Relaxed structures from a DFT study of interstitial B at the 1/2⟨111⟩ edge dislocation in W (Im-3m)

They can include metastable forms and reference structures, such as a clean host or a free molecule. Learned potentials proposed many of the starting structures, and made any amorphous part.

The defect in the dipole's cell (BW609), relaxed in PBEsol with the first 424 atoms held:
610
Lattice="39.8148 0 0 0.4843 31.2347 -2.5757 0 0 7.7272" pbc="T T T"
W 19.298 15.622 -1.289
W 0.711 15.689 -1.291
W 3.355 15.82 -1.294
W 16.659 15.759 -1.286
W 6.01 15.929 -1.294
W 14.012 15.882 -1.284
W 8.679 15.984 -1.291
W 11.351 15.967 -1.287
W 19.429 20.182 -1.291
W 3.272 20.339 -1.292
W 16.762 20.297 -1.286
W 5.967 20.417 -1.292
W 11.377 20.444 -1.288
W 14.076 20.389 -1.286
W 8.672 20.455 -1.29
W 3.152 24.807 -1.289
W 16.925 24.777 -1.291
W 5.909 24.88 -1.291
W 8.663 24.918 -1.29
W 11.415 24.911 -1.289
W 14.168 24.861 -1.289
W 19.92 29.047 -1.291
W 40.011 29.091 -1.287
W 3.028 29.21 -1.289
W 17.08 29.177 -1.29
W 5.849 29.31 -1.29
W 14.257 29.289 -1.29
W 8.653 29.368 -1.291
W 11.45 29.361 -1.29
W 5.374 9.097 -0.057
W 7.901 9.272 -0.063
W 0.574 0.068 -0.001
W 17.627 0.074 -0.002
W 3.426 0.197 -0.001
W 14.772 0.211 -0.003
W 6.273 0.311 -0.003
W 11.928 0.324 0
W 9.102 0.365 -0.002
W 26.237 4.12 -0.001
W 29.012 4.095 0
W 31.789 4.123 0.001
W 23.455 4.192 0
W 34.573 4.195 0
W 20.657 4.295 0.002
W 37.372 4.295 -0.003
W 0.37 4.408 -0.006
W 17.84 4.415 0.005
W 3.21 4.536 -0.01
W 14.991 4.553 0.006
W 6.105 4.687 -0.01
W 12.079 4.715 -0.001
W 9.093 4.819 0
W 23.569 8.638 -0.002
W 26.292 8.576 -0.002
W 29.019 8.553 -0.001
W 31.748 8.574 0.001
W 34.474 8.634 0.002
W 20.855 8.729 0.001
W 37.193 8.722 -0.002
W 18.154 8.838 0.008
W 39.901 8.827 -0.008
W 2.76 8.949 -0.023
W 15.489 8.968 0.026
W 10.375 9.293 0.041
W 23.664 13.137 -0.005
W 26.338 13.055 -0.004
W 34.39 13.124 0.003
W 37.052 13.234 0.002
W 21.007 13.252 -0.003
W 18.364 13.384 -0.001
W 39.701 13.363 0
W 2.523 13.502 -0.004
W 15.731 13.528 0.002
W 5.157 13.643 -0.005
W 7.801 13.742 -0.004
W 13.098 13.666 0.002
W 10.452 13.753 0
W 18.472 17.949 0.001
W 39.592 17.923 -0.003
W 2.43 18.047 -0.005
W 5.097 18.148 -0.005
W 15.82 18.071 0.002
W 7.779 18.21 -0.003
W 10.468 18.217 0
W 13.151 18.166 0.002
W 18.644 22.481 -0.005
W 2.308 22.552 -0.002
W 5.031 22.632 -0.004
W 15.933 22.578 -0.001
W 7.758 22.681 -0.003
W 10.486 22.687 -0.001
W 13.212 22.651 0
W 18.875 26.91 -0.005
W 2.158 26.983 0
W 16.072 27.02 -0.002
W 4.952 27.076 -0.002
W 7.733 27.134 -0.003
W 10.508 27.145 -0.002
W 13.285 27.104 -0.001
W 21.919 31.124 0
W 38.972 31.217 -0.001
W 12.895 9.13 0.063
W 7.845 6.914 1.249
W 22.458 2.027 1.288
W 36.509 2.071 1.286
W 19.623 2.152 1.289
W 39.346 2.193 1.285
W 2.385 2.325 1.284
W 16.77 2.29 1.288
W 13.895 2.44 1.286
W 5.261 2.468 1.286
W 8.141 2.579 1.282
W 11.014 2.568 1.288
W 28.098 6.325 1.287
W 30.85 6.332 1.288
W 22.591 6.436 1.289
W 25.346 6.362 1.287
W 33.605 6.383 1.288
W 19.829 6.534 1.292
W 36.365 6.465 1.286
W 17.058 6.646 1.3
W 39.13 6.564 1.281
W 2.091 6.674 1.271
W 4.908 6.789 1.259
W 14.248 6.765 1.31
W 11.331 6.902 1.325
W 25.418 10.831 1.284
W 28.12 10.79 1.286
W 30.826 10.796 1.288
W 33.528 10.847 1.29
W 22.728 10.913 1.284
W 36.219 10.936 1.29
W 20.054 11.022 1.287
W 38.894 11.047 1.287
W 17.401 11.149 1.293
W 1.731 11.175 1.279
W 4.355 11.326 1.27
W 14.775 11.3 1.302
W 6.958 11.479 1.267
W 9.565 11.543 1.288
W 12.173 11.461 1.306
W 20.178 15.576 1.285
W 38.766 15.598 1.287
W 1.592 15.734 1.284
W 17.539 15.714 1.289
W 14.896 15.844 1.292
W 4.239 15.86 1.281
W 12.24 15.945 1.29
W 6.899 15.955 1.283
W 9.57 15.986 1.287
W 1.483 20.271 1.284
W 17.653 20.261 1.288
W 4.169 20.369 1.283
W 6.868 20.435 1.285
W 12.278 20.431 1.289
W 14.973 20.361 1.29
W 9.574 20.457 1.287
W 1.309 24.746 1.289
W 17.845 24.745 1.283
W 4.072 24.835 1.286
W 15.086 24.836 1.286
W 6.828 24.898 1.285
W 9.58 24.921 1.286
W 12.332 24.899 1.287
W 1.141 29.131 1.288
W 18.025 29.135 1.285
W 3.97 29.246 1.286
W 6.786 29.336 1.285
W 12.383 29.343 1.285
W 15.196 29.255 1.286
W 9.586 29.374 1.285
W 3.644 8.994 2.544
W 6.228 9.16 2.504
W 8.746 9.3 2.54
W 18.579 0.028 2.575
W 1.525 0.112 2.575
W 4.377 0.238 2.574
W 15.724 0.166 2.573
W 7.218 0.338 2.571
W 12.874 0.291 2.574
W 10.042 0.362 2.574
W 27.163 4.106 2.575
W 29.937 4.099 2.576
W 32.716 4.143 2.576
W 24.384 4.164 2.575
W 35.505 4.226 2.575
W 21.591 4.258 2.577
W 38.308 4.331 2.572
W 1.313 4.449 2.568
W 18.781 4.373 2.579
W 15.946 4.505 2.583
W 4.167 4.583 2.566
W 7.089 4.737 2.574
W 13.058 4.661 2.581
W 10.076 4.81 2.566
W 24.476 8.614 2.573
W 27.2 8.563 2.574
W 29.928 8.555 2.576
W 32.656 8.59 2.577
W 21.758 8.696 2.575
W 35.381 8.661 2.577
W 19.052 8.8 2.581
W 38.098 8.755 2.572
W 0.982 8.865 2.564
W 16.375 8.921 2.593
W 13.754 9.07 2.625
W 11.222 9.255 2.642
W 24.554 13.105 2.571
W 21.891 13.211 2.572
W 35.28 13.158 2.579
W 19.244 13.339 2.574
W 37.936 13.276 2.577
W 0.766 13.408 2.574
W 16.608 13.479 2.577
W 3.401 13.55 2.571
W 13.976 13.623 2.578
W 6.037 13.683 2.571
W 11.336 13.732 2.577
W 8.685 13.758 2.573
W 19.353 17.905 2.576
W 0.66 17.966 2.572
W 16.705 18.033 2.577
W 3.317 18.084 2.57
W 14.043 18.138 2.578
W 5.99 18.174 2.571
W 8.675 18.219 2.573
W 11.364 18.205 2.576
W 16.838 22.548 2.574
W 3.215 22.581 2.572
W 14.12 22.63 2.576
W 5.939 22.653 2.572
W 8.667 22.688 2.573
W 11.395 22.68 2.575
W 3.09 27.016 2.574
W 17.005 26.986 2.572
W 5.88 27.1 2.573
W 8.658 27.144 2.573
W 11.433 27.137 2.574
W 14.212 27.08 2.574
W 20.015 31.216 2.575
W 3.022 6.712 3.841
W 5.87 6.835 3.829
W 5.223 11.382 3.842
W 7.826 11.514 3.846
W 23.399 1.989 3.863
W 34.625 1.996 3.863
W 20.57 2.109 3.864
W 37.454 2.111 3.861
W 0.48 2.236 3.86
W 17.724 2.243 3.864
W 3.342 2.372 3.86
W 14.856 2.39 3.862
W 6.223 2.512 3.862
W 11.973 2.532 3.86
W 9.099 2.584 3.859
W 26.263 6.345 3.862
W 29.015 6.322 3.863
W 31.768 6.345 3.864
W 23.51 6.408 3.863
W 34.524 6.407 3.863
W 20.75 6.499 3.866
W 37.286 6.497 3.86
W 0.238 6.599 3.854
W 17.984 6.607 3.872
W 15.193 6.724 3.884
W 8.96 6.919 3.85
W 12.319 6.864 3.899
W 26.318 10.813 3.861
W 29.022 10.786 3.862
W 31.728 10.808 3.864
W 23.624 10.882 3.859
W 34.427 10.874 3.866
W 20.943 10.983 3.861
W 37.113 10.971 3.865
W 18.283 11.105 3.866
W 39.78 11.088 3.86
W 2.609 11.222 3.852
W 15.648 11.246 3.874
W 13.041 11.413 3.883
W 10.437 11.53 3.874
W 21.058 15.53 3.86
W 39.646 15.643 3.862
W 18.419 15.668 3.863
W 2.473 15.778 3.858
W 15.778 15.802 3.867
W 5.124 15.897 3.857
W 13.127 15.916 3.867
W 7.788 15.974 3.86
W 10.46 15.981 3.864
W 18.542 20.222 3.863
W 2.377 20.306 3.859
W 15.868 20.331 3.865
W 5.068 20.395 3.859
W 7.77 20.447 3.861
W 13.178 20.412 3.865
W 10.476 20.453 3.863
W 18.767 24.71 3.857
W 2.231 24.778 3.863
W 16.005 24.808 3.861
W 4.99 24.859 3.861
W 7.746 24.911 3.861
W 10.498 24.919 3.862
W 13.25 24.882 3.862
W 18.971 29.092 3.86
W 2.086 29.171 3.863
W 16.137 29.217 3.861
W 4.91 29.28 3.861
W 13.319 29.319 3.861
W 7.72 29.356 3.861
W 10.518 29.371 3.861
W 16.676 0.12 5.149
W 5.325 0.277 5.149
W 13.822 0.253 5.149
W 8.161 0.356 5.148
W 36.438 4.259 5.149
W 39.246 4.369 5.146
W 2.259 4.491 5.142
W 5.133 4.634 5.141
W 11.078 4.768 5.137
W 25.384 8.593 5.149
W 39.001 8.79 5.146
W 1.873 8.905 5.135
W 4.513 9.043 5.108
W 7.064 9.223 5.073
W 25.445 13.078 5.147
W 22.777 13.173 5.147
W 20.125 13.295 5.148
W 1.645 13.455 5.149
W 4.278 13.598 5.146
W 6.918 13.717 5.147
W 1.544 18.008 5.147
W 4.206 18.118 5.146
W 6.884 18.195 5.147
W 17.742 22.515 5.148
W 4.122 22.608 5.147
W 6.848 22.669 5.148
W 17.939 26.949 5.147
W 6.806 27.119 5.148
W 9.583 27.148 5.149
W 15.141 27.052 5.149
W 39.438 0.025 5.15
W 2.475 0.155 5.151
W 10.984 0.347 5.151
W 25.311 4.14 5.151
W 28.088 4.098 5.151
W 30.863 4.108 5.152
W 22.524 4.224 5.152
W 33.644 4.167 5.151
W 19.72 4.334 5.154
W 16.896 4.459 5.158
W 14.028 4.606 5.156
W 8.095 4.783 5.159
W 28.11 8.556 5.15
W 30.838 8.562 5.152
W 33.565 8.611 5.153
W 22.663 8.666 5.15
W 36.287 8.69 5.151
W 19.952 8.763 5.154
W 17.263 8.878 5.163
W 14.616 9.017 5.187
W 12.057 9.2 5.225
W 9.556 9.3 5.156
W 36.167 13.195 5.154
W 38.819 13.319 5.152
W 17.486 13.431 5.151
W 14.854 13.577 5.154
W 12.218 13.703 5.154
W 9.568 13.762 5.15
W 20.233 17.86 5.15
W 17.589 17.992 5.153
W 14.932 18.106 5.154
W 9.572 18.221 5.15
W 12.259 18.189 5.153
W 1.403 22.52 5.151
W 15.027 22.606 5.151
W 9.577 22.69 5.15
W 12.304 22.668 5.151
W 1.223 26.947 5.152
W 4.022 27.047 5.15
W 12.358 27.123 5.15
W 20.968 31.17 5.151
W 38.021 31.173 5.15
W 24.338 1.955 6.439
W 35.567 2.032 6.438
W 21.515 2.067 6.44
W 18.675 2.197 6.44
W 38.399 2.151 6.436
W 1.431 2.28 6.436
W 15.814 2.339 6.439
W 4.301 2.42 6.437
W 12.933 2.49 6.436
W 7.182 2.55 6.436
W 10.057 2.582 6.439
W 27.181 6.332 6.438
W 29.933 6.325 6.439
W 24.428 6.383 6.439
W 32.686 6.362 6.44
W 35.444 6.435 6.438
W 21.671 6.467 6.441
W 38.208 6.53 6.435
W 1.163 6.636 6.426
W 18.907 6.569 6.446
W 3.961 6.749 6.413
W 6.849 6.882 6.393
W 27.219 10.799 6.437
W 29.924 10.788 6.439
W 32.629 10.825 6.441
W 21.835 10.947 6.436
W 24.52 10.855 6.435
W 35.324 10.903 6.442
W 38.005 11.008 6.439
W 0.849 11.131 6.433
W 19.167 11.063 6.44
W 16.523 11.196 6.447
W 3.483 11.273 6.424
W 6.089 11.435 6.417
W 8.694 11.537 6.429
W 21.938 15.485 6.435
W 37.886 15.553 6.44
W 16.128 6.685 6.456
W 13.293 6.811 6.466
W 10.273 6.922 6.451
W 13.906 11.357 6.457
W 11.304 11.501 6.455
W 27.289 19.745 -1.305
W 29.906 19.687 -1.279
W 32.52 19.799 -1.27
W 24.688 19.892 -1.302
W 22.07 20.046 -1.294
W 35.123 19.968 -1.281
W 37.754 20.108 -1.287
W 0.595 20.232 -1.291
W 27.868 24.265 -1.285
W 31.977 24.35 -1.261
W 25.191 24.429 -1.312
W 34.702 24.492 -1.27
W 22.436 24.561 -1.303
W 37.453 24.608 -1.279
W 0.395 24.712 -1.286
W 19.681 24.674 -1.295
W 28.534 28.641 -1.293
W 31.421 28.69 -1.289
W 25.654 28.757 -1.285
W 34.305 28.831 -1.291
W 22.773 28.912 -1.289
W 37.17 28.967 -1.287
B 29.939 23.55 -1.19
W 29.024 13.021 -0.001
W 31.712 13.046 0.002
W 26.376 17.537 -0.003
W 29.026 17.475 0.001
W 31.682 17.522 0.002
W 34.322 17.642 0.002
W 23.741 17.666 -0.004
W 21.11 17.812 -0.001
W 36.954 17.785 -0.001
W 29.014 21.867 0.011
W 26.517 22.037 -0.043
W 31.519 22.041 0.036
W 23.961 22.223 -0.026
W 34.1 22.199 0.031
W 36.736 22.333 0.011
W 21.322 22.363 -0.009
W 39.419 22.449 0.002
W 27.488 26.48 0.038
W 30.534 26.471 -0.026
W 33.504 26.628 0.012
W 24.534 26.653 -0.004
W 21.684 26.79 -0.006
W 36.354 26.759 0.008
W 39.173 26.876 0.003
W 27.615 30.889 -0.003
W 30.433 30.878 0.002
W 24.774 30.994 0.001
W 33.269 30.966 0
W 36.121 31.09 -0.002
W 29.814 24.286 1.221
W 25.278 1.924 1.288
W 28.079 1.868 1.287
W 30.873 1.885 1.288
W 33.683 1.963 1.288
W 25.468 15.326 1.283
W 28.135 15.26 1.287
W 30.808 15.266 1.289
W 33.474 15.343 1.291
W 22.818 15.442 1.284
W 36.125 15.462 1.29
W 28.151 19.695 1.289
W 30.772 19.723 1.298
W 25.547 19.826 1.276
W 33.376 19.869 1.295
W 22.942 19.995 1.281
W 35.995 20.017 1.292
W 20.31 20.136 1.286
W 38.635 20.151 1.287
W 26.197 24.374 1.268
W 32.779 24.414 1.327
W 23.371 24.52 1.273
W 35.602 24.533 1.305
W 20.599 24.637 1.28
W 38.369 24.643 1.294
W 29.502 28.635 1.289
W 26.618 28.715 1.294
W 32.378 28.73 1.286
W 23.728 28.865 1.288
W 35.264 28.88 1.288
W 20.865 29.005 1.286
W 38.12 29.011 1.289
W 27.37 21.985 2.532
W 24.834 22.175 2.547
W 27.232 13.037 2.572
W 29.921 13.023 2.576
W 32.607 13.066 2.578
W 27.258 17.506 2.577
W 29.913 17.482 2.577
W 24.62 17.622 2.576
W 32.564 17.554 2.575
W 35.198 17.69 2.575
W 21.989 17.764 2.574
W 37.832 17.831 2.574
W 29.855 21.945 2.595
W 32.38 22.079 2.617
W 34.966 22.25 2.592
W 22.212 22.32 2.564
W 19.54 22.441 2.571
W 37.625 22.375 2.582
W 0.504 22.485 2.576
W 28.525 26.391 2.582
W 31.526 26.495 2.573
W 25.507 26.597 2.562
W 22.632 26.747 2.567
W 34.45 26.671 2.585
W 37.294 26.799 2.581
W 19.808 26.873 2.57
W 40.107 26.912 2.577
W 28.554 30.87 2.576
W 31.374 30.896 2.578
W 25.721 30.953 2.576
W 34.22 31.007 2.574
W 22.869 31.082 2.576
W 37.073 31.134 2.574
W 27.17 24.341 3.8
W 24.304 24.481 3.843
W 26.214 1.899 3.864
W 29.009 1.865 3.864
W 31.807 1.904 3.864
W 26.356 15.297 3.86
W 29.026 15.253 3.863
W 31.698 15.285 3.865
W 23.7 15.4 3.859
W 34.359 15.379 3.867
W 37.005 15.507 3.865
W 29.034 19.696 3.864
W 31.65 19.745 3.865
W 26.427 19.796 3.858
W 23.819 19.946 3.856
W 34.253 19.912 3.87
W 21.193 20.093 3.859
W 36.874 20.064 3.865
W 39.522 20.192 3.861
W 30.809 24.309 3.908
W 33.73 24.453 3.879
W 21.519 24.599 3.851
W 36.525 24.571 3.874
W 39.29 24.679 3.866
W 30.449 28.636 3.872
W 27.58 28.658 3.859
W 24.687 28.814 3.861
W 33.34 28.783 3.858
W 36.219 28.925 3.864
W 21.817 28.961 3.861
W 39.068 29.052 3.865
W 28.128 13.026 5.149
W 25.498 17.579 5.15
W 22.865 17.716 5.149
W 38.713 17.877 5.149
W 28.259 21.988 5.124
W 25.708 22.124 5.11
W 23.099 22.276 5.132
W 20.435 22.403 5.143
W 26.463 26.55 5.135
W 32.518 26.573 5.147
W 23.579 26.704 5.141
W 20.745 26.834 5.143
W 26.669 30.914 5.148
W 35.17 31.049 5.149
W 30.817 13.031 5.153
W 33.499 13.093 5.154
W 28.144 17.49 5.15
W 30.8 17.492 5.15
W 33.444 17.595 5.153
W 36.076 17.737 5.151
W 30.75 21.898 5.175
W 33.262 22.133 5.183
W 35.859 22.291 5.165
W 38.522 22.412 5.155
W 29.492 26.38 5.151
W 35.408 26.718 5.156
W 38.235 26.838 5.154
W 29.493 30.864 5.152
W 32.32 30.929 5.152
W 23.822 31.036 5.153
W 27.148 1.879 6.439
W 29.941 1.871 6.44
W 32.744 1.932 6.439
W 27.245 15.275 6.437
W 29.917 15.255 6.44
W 32.587 15.311 6.443
W 24.584 15.361 6.434
W 35.242 15.42 6.443
